Relaxed surfaces of CuCrVS4 (Imma)

Miller indices refer to the conventional cell with roughly a = 6.9 Å, b = 7.1 Å, c = 9.9 Å. A slab's termination, or an adsorbate's site, needn't be the most stable one. Unless it was free, the lattice is the bulk crystal's, which may come from another functional.

A (110) slab (6 Cr, 6 Cu, 24 S and 6 V atoms, net moment 24 μB), relaxed in r2SCAN with the first 14 atoms held:
42
Lattice="6.9829 0 0 -0.1013 6.9821 0 0 0 28.0944" pbc="T T F"
S 1.805 1.957 12.179
V 0.055 3.599 12.24
Cr 3.547 3.599 12.24
S 1.794 5.249 12.187
S 5.299 1.948 12.294
S 5.289 5.24 12.302
Cu 1.892 0.121 13.465
S 3.704 3.632 14.629
S 0.013 3.669 14.637
S 3.745 0.144 14.743
V 5.371 1.907 14.69
Cr 5.32 5.398 14.69
S 0.054 0.181 14.751
Cu 1.867 3.693 15.915
S 5.231 1.592 7.21
S 5.064 5.43 7.25
S 1.79 1.525 7.369
S 1.712 5.432 7.401
Cr 6.827 6.971 7.604
V 3.614 0.071 7.737
Cu 5.194 3.505 8.434
V 1.675 5.204 9.693
S 0.199 0.044 9.845
Cr 1.799 1.807 9.772
S 0.079 3.483 9.785
S 3.397 3.577 9.841
S 3.453 0.059 9.918
Cu 5.345 0.097 11.102
Cr 0.261 0.22 17.119
V 3.713 0.254 17.111
S 1.869 5.547 17.111
S 5.369 5.574 17.125
S 1.954 1.874 17.187
S 5.47 1.896 17.181
Cu 5.428 3.77 18.5
Cu 5.466 0.42 19.071
V 1.907 5.33 19.334
Cr 1.949 2.156 19.455
S 0.521 0.256 19.721
S 3.424 0.272 19.704
S 0.313 3.809 19.791
S 3.552 3.842 19.762

A (001) slab (6 Cr, 6 Cu, 24 S and 6 V atoms, net moment 24.1 μB), relaxed in r2SCAN with the first 14 atoms held:
42
Lattice="6.8245 0 0 0 7.038 0 0 0 28.3061" pbc="T T F"
Cu 3.412 1.759 12.253
S 0 3.595 13.398
S 0 6.962 13.398
V 1.706 5.278 13.477
V 5.118 5.278 13.477
S 3.412 3.595 13.557
S 3.412 6.962 13.557
Cu 0 1.759 14.701
S 1.791 5.278 15.875
S 5.033 5.278 15.875
Cr 3.412 0 15.964
Cr 3.412 3.519 15.964
S 1.791 1.759 16.053
S 5.033 1.759 16.053
S 3.412 0.14 8.296
S 3.412 3.379 8.296
S 0 0.292 8.368
S 0 3.227 8.368
V 1.86 1.759 8.778
V 4.965 1.759 8.778
Cu 0 5.278 9.008
Cu 3.412 5.278 9.556
Cr 0 0.016 10.996
S 1.62 1.759 11
S 5.205 1.759 11
Cr 0 3.503 10.996
S 1.613 5.278 10.973
S 5.212 5.278 10.973
Cu 0 5.278 17.149
S 0 0.114 18.337
S 0 3.405 18.337
S 3.412 0.094 18.374
S 3.412 3.425 18.374
V 1.722 1.759 18.601
V 5.102 1.759 18.601
Cu 3.412 5.278 19.731
Cr 0 3.569 20.558
Cr 0 6.988 20.558
S 1.582 1.759 20.86
S 5.243 1.759 20.86
S 1.518 5.278 20.936
S 5.306 5.278 20.936

A (110) slab (12 Cr, 12 Cu, 48 S and 12 V atoms, net moment 48 μB), relaxed in r2SCAN:
84
Lattice="6.9829 0 0 -0.2025 13.9643 0 0 0 29.3803" pbc="T T F"
S 5.264 1.577 7.17
S 5 12.444 7.155
S 1.817 1.56 7.357
S 1.641 12.407 7.387
Cr 6.969 0 7.604
V 3.581 0.063 7.761
Cu 5.258 3.082 8.77
Cu 5.119 11 8.793
S 0.107 6.932 9.613
S 3.349 7.006 9.6
Cr 1.809 1.866 9.749
V 1.564 12.173 9.684
S 0.206 0.068 9.849
S 0.198 3.627 9.752
S 3.361 3.682 9.756
S 0.021 10.374 9.772
S 3.237 10.458 9.833
S 3.439 0.059 9.938
Cr 1.696 8.61 9.956
V 1.761 5.484 10.085
Cu 5.216 7.069 10.908
Cu 5.346 0.084 11.118
S 1.814 2.003 12.144
V 0 3.579 12.186
Cr 3.562 3.649 12.186
S 1.705 8.907 12.223
S 1.67 12.21 12.151
S 5.275 1.983 12.273
S 1.788 5.299 12.285
S 5.308 5.283 12.287
S 5.189 8.895 12.268
V -0.052 10.553 12.253
Cr 3.431 10.567 12.251
S 5.184 12.18 12.306
Cu 1.9 0.125 13.417
Cu 1.79 7.133 13.589
S 3.717 3.631 14.559
S 0.001 3.672 14.589
S -0.084 10.641 14.645
S 3.582 10.623 14.637
S 0.075 0.173 14.743
S 3.741 0.154 14.735
V 5.388 1.889 14.722
Cr 5.32 5.398 14.69
V 5.252 8.906 14.659
Cr 5.219 12.38 14.69
S 3.656 7.124 14.792
S -0.059 7.164 14.822
Cu 1.868 3.662 15.791
Cu 1.757 10.671 15.964
Cr 0.227 0.229 17.129
V 3.71 0.243 17.127
S 5.451 1.901 17.112
S 1.869 5.497 17.095
S 5.332 5.513 17.093
S 5.366 8.813 17.108
S 5.254 12.58 17.074
S 1.953 1.889 17.157
Cr 0.095 7.146 17.195
V 3.658 7.217 17.195
S 1.843 8.793 17.236
S 1.785 12.55 17.23
Cu 5.294 10.712 18.262
Cu 5.425 3.727 18.472
V 1.897 5.312 19.296
Cr 1.961 2.186 19.424
S 0.219 10.737 19.442
S 0.42 0.337 19.547
S 3.451 10.728 19.532
S 3.636 0.421 19.609
S 0.296 7.113 19.624
S 3.459 7.169 19.629
Cr 1.848 8.93 19.632
V 1.89 12.587 19.697
S 0.308 3.79 19.78
S 3.55 3.863 19.767
Cu 5.382 7.713 20.61
Cu 5.319 13.76 20.587
V 0.076 10.732 21.619
Cr 3.672 10.795 21.776
S 1.84 9.236 22.023
S 1.813 12.353 21.993
S 5.376 9.219 22.21
S 5.437 12.316 22.225
